Relaxed structures: Cmc21 WP2(010) on I-42m Cu2CdSiTe4(001)

7 cells of WP2(010) on 3 of Cu2CdSiTe4(001), with [10-1] along [100]; the film is strained by +3.8% and −1.9% in the plane and −0.3% along its normal. The learned potential PET-MAD placed the film on the substrate, for up to three pairs of terminations. DFT then relaxed up to 6 Å on each side of the interface, with the rest of the substrate held and the rest of the film rigid, and the same atoms of each slab alone.

The interface (12 Cd, 24 Cu, 84 P, 12 Si, 48 Te and 42 W atoms), relaxed in r2SCAN+rVV10:
222
Lattice="6.1193 0 0 0 18.3578 0 0 0 53.76" pbc="T T F"
Cu 3.054 0.032 7.417
Te 4.938 1.543 7.424
Te 1.202 4.6 7.421
Cu 3.054 6.152 7.417
Te 4.938 7.663 7.424
Te 1.202 10.719 7.421
Cu 3.054 12.271 7.417
Te 4.938 13.782 7.424
Te 1.202 16.838 7.421
Cd 3.054 3.055 8.961
Cd 3.054 9.174 8.961
Cd 3.054 15.294 8.961
Si 6.117 0.001 9.056
Si 6.117 6.121 9.056
Si 6.117 12.24 9.056
Te 1.423 1.406 10.63
Te 4.691 4.713 10.625
Te 1.423 7.525 10.63
Te 4.691 10.832 10.625
Te 1.423 13.644 10.63
Te 4.691 16.951 10.625
Cu 3.06 0 11.978
Cu 0 3.06 11.978
Cu 3.06 6.119 11.978
Cu 0 9.179 11.978
Cu 3.06 12.239 11.978
Cu 0 15.298 11.978
Te 4.465 1.655 13.334
Te 1.655 4.465 13.334
Te 4.465 7.774 13.334
Te 1.655 10.584 13.334
Te 4.465 13.893 13.334
Te 1.655 16.703 13.334
Cd 0 0 14.925
Si 3.06 3.06 14.925
Cd 0 6.119 14.925
Si 3.06 9.179 14.925
Cd 0 12.239 14.925
Si 3.06 15.298 14.925
Te 1.655 1.655 16.516
Te 4.465 4.465 16.516
Te 1.655 7.774 16.516
Te 4.465 10.584 16.516
Te 1.655 13.893 16.516
Te 4.465 16.703 16.516
Cu 3.06 0 17.872
Cu 0 3.06 17.872
Cu 3.06 6.119 17.872
Cu 0 9.179 17.872
Cu 3.06 12.239 17.872
Cu 0 15.298 17.872
Te 4.714 1.405 19.228
Te 1.405 4.714 19.228
Te 4.714 7.524 19.228
Te 1.405 10.834 19.228
Te 4.714 13.643 19.228
Te 1.405 16.953 19.228
Si 0 0 20.819
Cd 3.06 3.06 20.819
Si 0 6.119 20.819
Cd 3.06 9.179 20.819
Si 0 12.239 20.819
Cd 3.06 15.298 20.819
Te 1.405 1.405 22.41
Te 4.714 4.714 22.41
Te 1.405 7.524 22.41
Te 4.714 10.834 22.41
Te 1.405 13.643 22.41
Te 4.714 16.953 22.41
Cu 3.06 0 23.766
Cu 0 3.06 23.766
Cu 3.06 6.119 23.766
Cu 0 9.179 23.766
Cu 3.06 12.239 23.766
Cu 0 15.298 23.766
Te 1.622 4.478 25.044
Te 4.516 7.755 25.058
Te 1.722 10.546 25.053
Te 4.473 13.886 25.074
Te 4.452 1.654 25.233
Te 1.637 16.722 25.234
Si 3.192 9.207 26.649
Cd 0.105 12.291 26.576
Si 2.979 3.151 26.724
Cd 6.116 6.058 26.687
Si 3.089 15.227 26.737
Cd 6.118 0.027 26.946
Te 3.986 4.961 28.154
Te 1.711 7.828 28.155
Te 4.715 10.526 28.218
Te 1.979 13.52 28.249
Te 1.476 2.023 28.427
Te 4.509 16.49 28.403
Cu 5.892 3.765 29.283
Cu 0.04 14.756 29.369
Cu 0.255 9.211 29.828
P 2.981 0.024 30.838
P 4.765 2.532 30.816
P 0.469 5.316 30.782
P 5.508 13.101 30.774
P 1.27 15.9 30.833
P 2.048 7.952 30.95
P 3.641 10.589 30.885
W 4.495 4.699 32.019
W 5.316 15.248 32.042
W 2.699 2.107 32.066
W 0.036 7.377 32.088
P 5.323 9.699 32.051
W 1.693 10.008 32.14
W 3.486 12.641 32.085
W 0.951 17.883 32.119
P 0.141 1.816 32.23
P 1.917 4.429 32.175
P 3.675 7.02 32.165
P 0.934 12.368 32.167
P 2.747 14.966 32.173
P 4.508 17.568 32.203
P 4.07 3.138 33.814
P 5.797 5.718 33.813
P 1.408 8.353 33.843
P 3.164 11.018 33.824
P 4.909 13.638 33.81
P 0.548 16.249 33.831
P 2.33 0.524 33.852
W 4.86 0.814 34.049
W 0.5 3.433 34.036
W 2.245 6.052 34.009
W 3.959 8.683 33.989
W 5.693 11.311 33.99
W 1.339 13.944 34.02
W 3.112 16.552 34.03
P 2.654 3.936 35.234
P 4.391 6.557 35.223
P 6.107 9.184 35.228
P 1.741 11.809 35.232
P 3.504 14.422 35.235
P 5.261 17.043 35.249
P 0.899 1.312 35.254
P 3.974 1.319 36.347
P 5.722 3.942 36.347
P 1.351 6.564 36.347
P 3.1 9.187 36.347
P 4.848 11.809 36.347
P 0.477 14.432 36.347
P 2.226 17.054 36.347
W 1.796 0.793 37.518
W 3.545 3.415 37.518
W 5.293 6.038 37.518
W 0.922 8.66 37.518
W 2.671 11.283 37.518
W 4.419 13.905 37.518
W 0.048 16.528 37.518
P 5.373 0.479 37.786
P 1.002 3.102 37.786
P 2.751 5.724 37.786
P 4.499 8.347 37.786
P 0.128 10.97 37.786
P 1.877 13.592 37.786
P 3.625 16.215 37.786
P 3.185 1.796 39.339
P 4.933 4.418 39.339
P 0.563 7.041 39.339
P 2.311 9.664 39.339
P 4.059 12.286 39.339
P 5.808 14.909 39.339
P 1.437 17.531 39.339
W 5.728 2.109 39.603
W 1.357 4.732 39.603
W 3.105 7.354 39.603
W 4.854 9.977 39.603
W 0.483 12.599 39.603
W 2.231 15.222 39.603
W 3.98 17.844 39.603
P 0.038 0.018 40.778
P 1.786 2.64 40.778
P 3.535 5.263 40.778
P 5.283 7.885 40.778
P 0.912 10.508 40.778
P 2.661 13.13 40.778
P 4.409 15.753 40.778
P 3.071 0.017 41.901
P 4.819 2.64 41.901
P 0.448 5.262 41.901
P 2.196 7.885 41.901
P 3.945 10.507 41.901
P 5.693 13.13 41.901
P 1.322 15.752 41.901
W 2.669 2.134 43.104
W 4.417 4.756 43.104
W 0.046 7.379 43.104
W 1.795 10.001 43.104
W 3.543 12.624 43.104
W 5.291 15.246 43.104
W 0.92 17.869 43.104
P 0.143 1.823 43.277
P 1.892 4.445 43.277
P 3.64 7.068 43.277
P 5.389 9.69 43.277
P 1.018 12.313 43.277
P 2.766 14.935 43.277
P 4.514 17.558 43.277
P 2.314 0.539 45.033
W 4.872 0.822 45.003
P 4.063 3.162 45.033
W 0.501 3.445 45.003
P 5.811 5.784 45.033
W 2.249 6.067 45.003
P 1.44 8.407 45.033
W 3.997 8.69 45.003
P 3.189 11.029 45.033
W 5.746 11.312 45.003
P 4.937 13.652 45.033
W 1.375 13.935 45.003
P 0.566 16.275 45.033
W 3.123 16.558 45.003
P 0.753 1.411 46.375
P 2.502 4.034 46.375
P 4.25 6.657 46.375
P 5.999 9.279 46.375
P 1.628 11.902 46.375
P 3.376 14.524 46.375
P 5.125 17.147 46.375

The strained slab of Cmc21 WP2(010) alone (84 P and 42 W atoms), relaxed in r2SCAN+rVV10:
126
Lattice="6.1193 0 0 0 18.3578 0 0 0 28.8" pbc="T T F"
P 2.988 0.069 6.609
P 4.736 2.692 6.609
P 0.365 5.315 6.609
P 2.114 7.937 6.609
P 3.862 10.56 6.609
P 5.61 13.182 6.609
P 1.24 15.805 6.609
W 2.709 2.131 7.907
W 4.458 4.754 7.907
W 0.087 7.376 7.907
W 1.835 9.999 7.907
W 3.584 12.621 7.907
W 5.332 15.244 7.907
W 0.961 17.867 7.907
P 0.139 1.845 8.014
P 1.888 4.468 8.014
P 3.636 7.09 8.014
P 5.384 9.713 8.014
P 1.014 12.335 8.014
P 2.762 14.958 8.014
P 4.51 17.581 8.014
P 2.32 0.526 9.662
P 4.069 3.148 9.662
P 5.817 5.771 9.662
P 1.446 8.393 9.662
P 3.194 11.016 9.662
P 4.943 13.639 9.662
P 0.572 16.261 9.662
W 4.871 0.832 9.862
W 0.5 3.455 9.862
W 2.248 6.077 9.862
W 3.996 8.7 9.862
W 5.745 11.322 9.862
W 1.374 13.945 9.862
W 3.122 16.567 9.862
P 0.909 1.326 11.076
P 2.657 3.949 11.076
P 4.405 6.571 11.076
P 0.035 9.194 11.076
P 1.783 11.816 11.076
P 3.531 14.439 11.076
P 5.28 17.061 11.076
P 4 1.333 12.187
P 5.749 3.955 12.187
P 1.378 6.578 12.187
P 3.126 9.2 12.187
P 4.875 11.823 12.187
P 0.504 14.445 12.187
P 2.252 17.068 12.187
W 1.823 0.806 13.357
W 3.571 3.429 13.357
W 5.32 6.051 13.357
W 0.949 8.674 13.357
W 2.697 11.297 13.357
W 4.446 13.919 13.357
W 0.074 16.542 13.357
P 5.4 0.493 13.626
P 1.029 3.115 13.626
P 2.777 5.738 13.626
P 4.526 8.361 13.626
P 0.155 10.983 13.626
P 1.903 13.606 13.626
P 3.652 16.228 13.626
P 3.212 1.81 15.178
P 4.96 4.432 15.178
P 0.589 7.055 15.178
P 2.337 9.677 15.178
P 4.086 12.3 15.178
P 5.834 14.922 15.178
P 1.463 17.545 15.178
W 5.755 2.123 15.442
W 1.383 4.745 15.442
W 3.132 7.368 15.442
W 4.88 9.99 15.442
W 0.509 12.613 15.442
W 2.258 15.236 15.442
W 4.006 17.858 15.442
P 0.065 0.031 16.617
P 1.813 2.654 16.617
P 3.561 5.276 16.617
P 5.31 7.899 16.617
P 0.939 10.521 16.617
P 2.687 13.144 16.617
P 4.435 15.766 16.617
P 3.097 0.031 17.74
P 4.845 2.653 17.74
P 0.474 5.276 17.74
P 2.223 7.899 17.74
P 3.971 10.521 17.74
P 5.72 13.144 17.74
P 1.349 15.766 17.74
W 2.695 2.147 18.944
W 4.444 4.77 18.944
W 0.073 7.392 18.944
W 1.821 10.015 18.944
W 3.57 12.637 18.944
W 5.318 15.26 18.944
W 0.947 17.882 18.944
P 0.17 1.836 19.116
P 1.918 4.459 19.116
P 3.667 7.081 19.116
P 5.415 9.704 19.116
P 1.044 12.326 19.116
P 2.793 14.949 19.116
P 4.541 17.571 19.116
W 4.898 0.836 20.843
W 0.527 3.458 20.843
W 2.276 6.081 20.843
W 4.024 8.704 20.843
W 5.772 11.326 20.843
W 1.401 13.949 20.843
W 3.15 16.571 20.843
P 2.341 0.553 20.873
P 4.089 3.175 20.873
P 5.838 5.798 20.873
P 1.467 8.421 20.873
P 3.215 11.043 20.873
P 4.963 13.666 20.873
P 0.593 16.288 20.873
P 0.78 1.425 22.215
P 2.528 4.048 22.215
P 4.277 6.67 22.215
P 6.025 9.293 22.215
P 1.654 11.915 22.215
P 3.403 14.538 22.215
P 5.151 17.16 22.215
